Relaxed structures: amorphous Si29As25Se46

A learned potential made each cell by melting and quenching, and DFT then relaxed it at 0 K.

A cell of the glass, with its volume free (As24Se45Si28), relaxed in r2SCAN+rVV10:
97
Lattice="13.9582 0 0 0 13.9582 0 0 0 13.9582" pbc="T T T"
As 8.373 6.089 0.083
Se 3.258 0.468 0.219
As 13.242 12.905 0.296
Si 1.759 12.665 0.396
Se 1.959 4.762 0.622
Si 12.994 7.717 0.614
Se 9.44 12.337 0.554
As 12.012 5.568 0.661
Se 11.17 9.103 0.801
As 8.97 3.927 1.078
Se 4.704 7.551 1.051
Si 10.197 7.032 1.295
Se 6.765 1.08 1.52
Si 6.627 6.312 1.645
Si 3.775 5.58 1.746
As 5.673 4.164 1.786
Se 5.741 11.726 1.778
Si 4.806 13.835 1.803
Si 7.663 12.974 1.864
Se 0.743 8.059 2.12
As 10.863 1.449 2.287
Se 1.939 11.584 2.422
As 12.649 13.598 2.689
Se 0.506 1.173 3
Si 9.787 4.558 3.16
As 11.915 3.435 3.376
Si 7.554 6.939 3.733
As 9.935 6.913 3.65
Si 1.919 13.474 3.683
Se 3.965 0.525 3.828
Se 8.727 12.591 3.936
As 3.44 5.868 4.084
Se 6.612 9.029 4.071
Si 9.838 0.616 4.277
As 5.215 4.12 4.251
Si 0.048 8.302 4.273
Se 1.838 4.129 4.474
Se 12.738 10.154 4.769
Se 7.889 1.888 5.092
Se 2.073 8.993 5.097
Si 8.713 4.106 5.171
Se 12.914 6.535 5.303
As 6.837 5.505 5.5
Si 11.774 2.892 5.699
Se 1.322 12.872 5.811
Se 11.421 0.594 5.933
Si 0.716 10.669 5.89
Si 0.62 5.15 6.08
Si 6.349 9.467 6.292
Se 4.457 10.782 6.417
Se 5.423 0.288 6.874
Se 10.256 4.181 6.852
Se 13.667 3.202 6.969
Se 7.796 11.071 7.157
Si 7.42 1.204 7.399
Se 1.898 6.454 7.509
Si 5.827 12.136 7.677
Se 8.967 7.54 7.943
Si 6.734 7.949 8.059
Se 0.333 10.353 8.101
Se 8.928 13.773 8.322
Se 2.937 3.293 8.645
Se 5.638 6.087 8.756
Se 7.317 2.873 8.969
As 2.059 13.393 9.042
As 2.47 10.92 9.161
Si 1.745 5.155 9.383
As 6.297 9.501 9.803
Se 12.058 8.648 9.926
Si 8.681 1.347 10.032
Se 5.462 12.269 9.952
Se 13.47 5.085 10.058
As 12.399 12.651 10.072
As 9.103 7.117 10.321
Se 10.732 2.144 10.575
Si 3.415 2.254 10.641
As 9.601 11.219 10.663
As 3.758 13.849 10.735
As 6.861 6.047 10.852
Si 8.278 9.306 11.039
Se 2.83 6.162 11.118
As 0.609 13.249 11.065
Si 12.878 6.973 11.287
As 1.039 10.84 11.266
As 11.874 10.593 11.48
Si 11.301 0.161 11.642
As 5.561 8.055 11.69
Se 1.443 2.581 11.815
Se 7.619 0.507 11.885
Se 4.83 3.302 12.165
Si 9.315 12.97 12.288
Se 11.152 5.907 12.365
Si 2.786 4.294 12.514
Se 0.401 7.903 12.746
Se 7.21 9.208 13.059
Se 2.568 10.888 13.125
Se 12.606 1.052 13.299

A cell of the glass, with its volume free (As26Se47Si30), relaxed in r2SCAN+rVV10:
103
Lattice="14.3412 0 0 0 14.3412 0 0 0 14.3412" pbc="T T T"
Se 8.469 7.598 0.389
Se 11.109 10.267 0.387
Se 3.464 11.508 0.446
Se 13.021 13.54 0.472
Si 6.696 9.043 0.698
Se 1.347 8.363 0.79
Si 11.103 0.349 1.003
Se 3.617 4.99 1.065
Si 9.121 11.228 1.067
Si 2.097 3.322 1.44
As 9.007 13.608 1.484
Se 14.297 4.031 1.893
Se 11.07 5.857 2.14
Si 8.957 6.757 2.454
Se 11.615 1.768 2.7
Se 6.165 9.492 2.831
Se 7.249 5.258 2.9
Si 1.189 8.629 3.051
Si 8.338 10.164 3.097
Se 13.292 8.866 3.242
Se 3.115 2.503 3.312
Se 0.546 14.272 3.422
Si 9.529 13.327 3.766
Se 2.223 10.51 3.852
Si 12.714 0.255 4.022
Se 9.44 8.366 4.036
Se 11.684 12.561 4.018
Se 1.901 6.707 4.141
As 1.238 1.908 4.654
Se 8.191 11.751 4.71
Se 9.009 0.813 5.063
Si 7.083 5.411 5.189
Se 5.349 6.889 5.409
As 13.454 8.822 5.629
Se 13.344 4.878 5.788
Si 0.303 6.78 5.777
Si 1.067 10.311 5.836
As 4.829 0.862 5.87
Se 12.649 1.199 6.099
As 5.488 3.327 6.209
Se 8.829 5.16 6.383
As 2.483 0.725 6.464
Se 0.073 12.27 6.472
Si 10.588 0.35 6.663
Se 3.541 4.421 7.068
As 6.442 10.118 7.141
Se 10.615 12.463 7.171
Si 5.844 7.876 7.419
As 4.208 11.361 7.409
As 2.552 9.51 7.535
Si 2.619 2.536 8.005
Si 13.904 4.884 8.014
Se 0.988 6.68 7.992
As 13.295 10.828 8.073
Si 5.5 0.748 8.166
As 6.91 2.682 8.161
Se 10.008 1.718 8.382
As 9.851 8.5 8.735
Se 6.758 13.217 8.655
As 6.843 6.312 8.823
Se 0.544 3.022 8.922
Se 11.952 4.914 9.3
As 1.013 10.198 9.346
Si 6.367 9.658 9.542
As 4.914 7.718 9.611
Si 5.234 11.7 9.581
As 10.179 12.308 9.561
Se 1.667 12.531 9.648
As 3.861 1.471 9.782
Se 13.072 0.099 9.899
Si 10.795 0.237 9.887
As 5.427 3.442 9.981
Se 11.996 8.642 9.956
Si 12.583 12.192 9.95
As 8.728 6.977 10.253
As 8.496 9.377 10.642
Si 12.476 6.556 10.82
Se 0.371 6.623 11.208
Se 4.729 12.707 11.596
Si 6.854 2.66 11.76
Se 8.696 4.041 11.785
Si 9.811 0.572 11.948
As 13.559 11.14 11.929
Se 7.524 0.472 11.961
Se 2.642 9.44 12.003
As 0.997 12.931 11.952
As 2.094 3.481 12.351
Si 2.922 11.638 12.527
Se 9.972 12.674 12.573
Se 12.873 2.402 12.731
Se 11.172 6.836 12.709
As 4.2 4.612 13.113
As 0.814 5.46 13.292
Si 11.974 12.022 13.498
Si 10.808 1.856 13.585
Se 5.522 2.663 13.592
Se 7.348 10.931 13.943
Se 1.974 1.823 14.075
As 9.341 3.651 14.11
Si 13.341 4.151 14.116
Se 4.994 7.905 14.125
Si 3.198 9.333 14.214
Si 11.211 5.15 14.3

A cell of the glass, with its volume free (As24Se45Si28), relaxed in r2SCAN+rVV10:
97
Lattice="14.196 0 0 0 14.196 0 0 0 14.196" pbc="T T T"
Si 2.526 10.644 0.154
Se 1.218 4.761 0.419
Se 1.883 8.469 0.537
Se 12.363 7.467 0.723
Si 13.241 5.174 0.801
Se 13.242 11.058 0.975
Se 4.498 0.365 1.097
Se 8.403 6.302 1.27
Si 14.067 8.995 1.423
Si 2.38 13.791 1.39
Se 5.267 7.801 1.468
Si 3.891 3.459 2.092
Se 2.725 11.68 2.202
As 8.679 9.731 2.331
As 2.447 5.37 2.51
Si 7.267 7.855 2.546
Se 1.161 0.767 2.895
Se 12.702 4.696 2.944
Se 5.889 4.018 3.066
Si 12.322 6.943 3.06
As 7.162 11.513 3.231
Se 8.872 13.209 3.29
Si 2.852 2.094 3.638
Se 14.012 8.381 3.631
As 6.644 1.787 3.799
Se 10.467 6.914 4.282
As 1.533 3.948 4.443
Si 9.751 9.116 4.383
As 11.446 10.708 4.544
Se 6.617 7.434 4.696
Si 4.627 1.468 5.02
Se 11.521 14.028 5.103
Si 9.802 12.32 5.259
Se 9.832 3.339 5.387
As 7.466 11.39 5.669
Si 7.747 2.484 5.845
Si 7.863 9.069 5.775
As 1.025 12.039 5.889
Se 3.094 4.91 6.012
Se 4.794 13.639 6.054
Si 10.489 1.367 6.372
Se 1.165 0.207 6.458
Se 4.369 9.958 6.536
Si 4.446 3.147 6.652
Se 12.949 4.829 6.837
Se 0.561 7.989 6.882
As 11.907 10.071 6.905
Se 8.425 0.681 7.125
Se 6.541 4.016 7.083
Si 3.156 0.067 7.545
Si 2.543 11.021 7.488
As 9.98 11.397 7.609
As 13.673 11.548 7.787
Se 12.147 1.494 7.95
Se 7.606 8.349 7.97
Si 13.402 6.627 8.147
Si 5.393 8.892 8.324
As 3.488 2.16 8.637
Si 12.119 3.64 8.632
Se 4.018 7.062 8.563
As 0.943 9.647 8.613
As 11.314 7.569 8.871
Se 2.984 12.598 9.092
Se 9.982 4.081 9.291
As 5.774 1.695 9.565
As 10.742 12.698 9.602
As 0.689 5.894 9.864
Se 5.298 10.398 10.051
As 13.705 3.759 10.402
As 12.65 8.827 10.463
Se 6.749 5.418 10.634
As 10.398 6.04 10.582
Si 4.616 6.201 10.587
Se 8.661 12.049 10.67
Si 5.573 3.504 11.217
Se 3.424 4.357 11.189
Se 5.193 0.051 11.261
Se 14.114 11.619 11.391
Si 11.782 11.629 11.516
Se 8.774 1.456 11.564
Si 12.401 5.283 11.628
As 13.908 7.121 11.792
Si 5.325 9.318 12.047
Se 11.045 9.537 12.101
Se 3.877 7.58 12.251
Si 9.125 13.516 12.328
Si 6.809 0.895 12.636
Se 7.41 8.686 12.663
Se 11.242 13.2 13.117
As 6.198 3.007 13.498
Se 4.609 10.986 13.484
Se 11.73 4.236 13.615
Si 0.606 11.742 13.56
Se 1.127 13.944 13.682
As 6.557 6.725 13.93
Se 7.563 13.409 13.995
As 3.881 2.407 14.114

A cell of the glass, with its volume free (As26Se47Si30), relaxed in r2SCAN+rVV10:
103
Lattice="14.3919 0 0 0 14.3919 0 0 0 14.3919" pbc="T T T"
Si 10.402 4.171 0.282
Si 7.543 8.766 0.437
Se 6.022 10.481 0.427
Se 2.951 0.683 0.593
Se 8.625 12.864 0.636
As 4.113 2.834 0.723
As 0.61 3.6 0.724
Se 13.794 14.179 0.789
Si 10.013 11.239 1.046
Se 8.429 3.712 1.307
Se 6.169 7.092 1.266
Se 11.187 6.068 1.374
Se 9.231 9.207 1.929
Si 5.209 9.035 1.986
Se 2.914 9.21 2.019
Se 11.529 12.06 2.622
Se 14.363 6.702 2.752
Si 12.485 5.471 3.18
Se 12.795 3.207 3.363
Se 4.48 12.335 3.523
Se 3.279 5.529 3.831
Si 2.9 10.668 3.78
Se 8.909 1.461 3.977
As 8.283 12.1 3.985
Se 6.128 9.041 4.094
Se 0.971 11.865 4.142
Se 5.442 2.576 4.154
Se 1.843 2.01 4.353
Si 1.102 5.718 4.465
As 11.696 10.864 4.731
Si 6.136 11.252 4.659
Si 0.198 3.548 4.772
Si 3.507 3.486 4.889
As 6.663 4.542 4.883
Se 11.522 6.231 5.192
As 8.117 14.143 5.455
Si 8.397 3.059 5.556
Se 2.914 9.345 5.631
As 12.377 13.11 5.686
As 9.435 11 5.921
Si 1.452 10.967 6.215
As 11.721 2.235 6.517
Se 0.768 6.796 6.455
As 10.096 13.279 6.627
Si 13.164 5.722 6.78
Se 5.743 11.179 6.93
As 13.818 3.46 6.994
As 9.966 3.94 7.046
Si 5.583 4.967 7.058
Se 5.241 7.239 7.085
Se 3.647 3.732 7.16
As 4.539 13.265 7.206
Se 14.057 10.187 7.412
Se 8.314 2.139 7.625
Si 13.379 12.356 7.806
Si 2.401 12.312 7.866
Se 0.732 13.833 8.281
Se 11.987 1.435 8.788
Se 12.393 6.447 8.805
Si 10.475 14.099 8.863
Se 6.668 4.793 9.07
Si 6.337 7.069 9.078
Se 8.302 8.236 9.212
Si 5.4 13.407 9.415
As 2.889 10.632 9.515
As 7.641 12.5 9.494
Si 11.89 12.462 9.615
Se 5.092 1.276 9.747
Se 10.619 10.597 9.91
As 14.123 5.221 10.066
As 8.738 0.181 10.342
Se 1.474 6.858 10.286
Se 5.233 8.041 10.827
Se 4.427 11.924 10.866
Si 7.296 9.019 11.132
Se 13.722 10.182 11.105
Si 1.475 10.769 11.43
As 2.262 3.117 11.507
As 12.47 13.639 11.576
As 7.391 11.341 11.71
As 3.76 1.144 11.762
Si 9.765 11.424 11.931
As 0.264 1.706 11.976
As 12.784 5.471 12.17
As 10.081 13.745 12.331
Se 9.637 4.503 12.522
Si 1.572 7.261 12.536
Se 6.034 4.522 12.648
Se 1.712 12.744 12.567
Si 12.891 11.613 12.765
Se 8.442 8.006 12.867
Se 2.47 9.326 12.938
Si 5.25 2.4 13.109
Se 7.226 1.265 13.309
Si 13.534 3.419 13.271
Si 7.847 3.462 13.487
Se 13.896 7.111 13.47
As 11.086 10.269 13.516
Se 3.177 6.157 13.735
Si 2.494 3.967 13.759
Si 0.858 1.342 14.301
Se 11.749 2.361 14.383
As 0.256 12.012 14.374

A cell of the glass, with its volume free (As24Se45Si28), relaxed in r2SCAN+rVV10:
97
Lattice="13.9144 0 0 0 13.9144 0 0 0 13.9144" pbc="T T T"
Si 2.067 0.115 0.108
As 13.605 6.367 0.132
Se 4.196 13.282 0.441
Si 5.447 3.267 0.503
Se 11.421 12.65 0.516
Si 5.831 0.988 0.727
As 0.2 4.077 0.837
Se 9.185 1.63 0.881
Se 2.952 7.632 0.968
Si 11.393 6.389 1.063
As 3.375 4.066 1.39
Se 6.802 4.816 1.61
Si 9.785 13.556 1.828
Se 1.026 0.938 1.979
Se 11.293 8.478 2.038
Se 8.104 11.992 2.048
As 6.052 8.809 2.294
Se 10.875 4.866 2.727
Si 2.715 2.307 2.853
Si 13.073 4.46 2.941
Si 4.904 5.179 2.856
Se 0.853 9.793 2.877
As 6.489 1.25 2.969
As 4.124 7.465 3.01
Si 13.145 8.233 3.384
Se 0.418 6.281 3.625
Se 7.687 7.548 3.627
As 3.328 12.677 3.579
Se 10.733 0.197 3.802
Si 4.324 0.894 3.785
Si 7.15 13.081 3.845
Se 13.296 2.762 4.435
As 5.345 11.667 4.682
As 1.709 3.425 4.756
Se 4.84 4.159 4.945
Si 0.441 10.323 5.061
Si 8.907 0.021 5.213
Se 9.275 10.573 5.196
Se 13.666 12.468 5.369
Si 1.859 13.334 5.442
Se 12.658 8.897 5.527
Si 7.991 8.737 5.61
Se 8.334 2.216 5.799
As 4.677 1.29 6.131
Si 2.295 1.633 6.226
As 6.456 5.492 6.27
As 4.669 7.188 6.326
Se 2.273 9.874 6.443
Se 6.051 9.131 6.78
Se 9.251 7.257 6.88
As 5.203 12.839 6.868
As 10.688 11.005 7.117
As 2.875 12.064 7.164
Si 9.885 13.135 7.178
Se 11.779 0.631 7.254
Se 1.364 6.459 7.862
Se 12.537 4.368 8.002
Si 8.231 1.915 8.061
Se 1.834 2.335 8.391
Si 3.566 6.838 8.496
Si 6.168 4.849 8.598
Si 11.689 2.357 8.743
Si 0.771 4.396 8.752
Se 8.268 13.684 8.754
Se 6.256 2.587 8.949
Si 8.633 7.906 9.004
Se 9.648 3.218 9.265
Se 7.689 9.967 9.365
As 2.161 13.091 9.362
Se 4.138 4.977 9.641
Se 4.194 8.746 9.596
Se 0.337 11.686 9.925
Se 7.503 6.155 10
Se 10.49 8.202 10.327
Se 12.815 1.212 10.383
Se 10.886 11.973 10.678
Si 9.457 10.183 10.807
Se 3.652 12.091 10.965
As 0.978 4.606 11.15
As 12.938 6.027 11.691
Si 1.685 11.198 11.725
Si 0.003 2.553 11.89
Si 3.821 8.548 11.854
As 11.167 4.362 12.128
Se 1.56 8.952 12.113
Se 6.12 3.208 12.227
Se 2.097 1.572 12.272
As 6.622 0.788 12.351
As 9.099 0.914 12.493
Si 9.925 12.53 12.694
Se 5.322 9.995 12.794
Se 8.696 10.599 12.933
As 4.442 6.657 13.228
Se 9.828 5.93 13.378
As 12.36 2.77 13.662
Se 0.97 12.03 13.739
As 6.452 8.051 13.794

A cell of the glass, with its volume free (As26Se47Si30), relaxed in r2SCAN+rVV10:
103
Lattice="14.4362 0 0 0 14.4362 0 0 0 14.4362" pbc="T T T"
As 6.537 9.099 0.132
Si 4.189 0.254 0.294
Se 11.802 0.328 0.299
Se 13.884 11.539 0.327
Si 11.138 2.508 0.647
Se 2.01 0.807 0.65
Se 3.438 6.16 0.664
Se 2.828 9.825 0.738
Si 0.541 9.62 0.88
As 6.476 11.425 1.098
As 10.694 8.862 1.331
As 10.385 11.356 1.418
Si 8.314 8.298 1.562
Se 7.9 6.063 2.23
Se 5.587 14.38 2.155
Si 12.738 0.011 2.345
Se 4.261 3.415 2.261
Se 0.438 3.593 2.29
Si 2.291 2.255 2.401
Si 8.296 11.328 2.634
As 13.995 12.405 2.596
Se 11.301 3.162 2.84
Se 14.262 8.993 2.964
Si 13.339 2.119 3.148
Si 11.767 11.812 3.326
Si 4.768 1.573 3.545
As 1.947 8.045 3.574
Si 10.321 8.771 3.686
As 7.98 9.272 3.663
As 5.01 9.854 3.92
As 11.111 13.965 4.074
Se 2.666 1.112 4.347
Si 8.534 6.09 4.45
As 7.645 12.769 4.459
As 5.168 12.206 4.599
Se 8.436 2.052 4.746
Se 10.711 6.75 4.691
As 2.633 10.145 4.71
Se 11.531 10.23 4.97
Si 6.222 1.922 5.359
Se 13.797 1.885 5.354
Si 8.087 4.126 5.634
Si 1.288 7.255 5.683
Se 0.118 5.32 5.783
Si 12.729 14.338 5.797
Se 7.19 7.229 6.032
Se 5.842 4.035 6.107
As 5.654 10.392 6.237
As 8.315 11.074 6.157
Se 14.249 12.7 6.308
As 3.414 6.902 6.683
Se 0.02 8.791 6.803
Si 3.518 9.325 6.798
Se 5.948 0.253 6.878
Se 9.376 4.53 7.523
Se 8.759 12.839 7.607
Se 11.81 0.207 7.887
Se 2.734 2.248 7.913
Si 8.33 6.525 7.919
Si 0.196 5.466 8.088
Si 13.106 12.788 8.324
Se 13.71 3.377 8.37
Se 9.954 8.071 8.424
Se 11.852 10.872 8.446
Si 4.545 1.14 8.478
As 2.34 6.337 8.844
Si 1.208 8.437 8.755
Se 2.762 10.131 8.798
As 12.94 6.686 9.345
As 8.483 9.665 9.478
As 9.887 11.745 9.465
Se 6.701 6.517 9.569
As 3.971 13.518 9.554
As 5.203 3.043 9.699
As 0.867 0.768 9.775
Se 14.351 12.871 10.172
Se 14.054 8.611 10.333
Se 7.549 2.88 10.534
As 6.191 12.937 10.483
Se 10.958 2.609 10.641
Si 13.148 3.35 10.587
Si 7.529 5.052 11.165
Se 5.67 10.634 11.2
As 2.674 0.155 11.335
Se 13.581 5.456 11.331
Si 4.063 2.118 11.595
Se 14.392 1.875 11.771
Se 9.17 9.313 11.774
Se 9.583 5.793 11.885
Se 3.479 7.604 11.939
Se 2.736 3.857 12.365
Si 10.44 3.773 12.539
Si 7.397 10.401 12.732
Si 5.944 13.605 12.74
Si 4.093 5.603 12.959
Se 6.362 5.424 13.134
As 5.649 1.511 13.32
Se 4.052 12.679 13.669
Se 0.223 7.937 13.827
As 7.847 12.524 13.752
Se 12.269 4.099 13.884
Se 9.109 2.639 14.042
Si 2.507 7.901 13.978
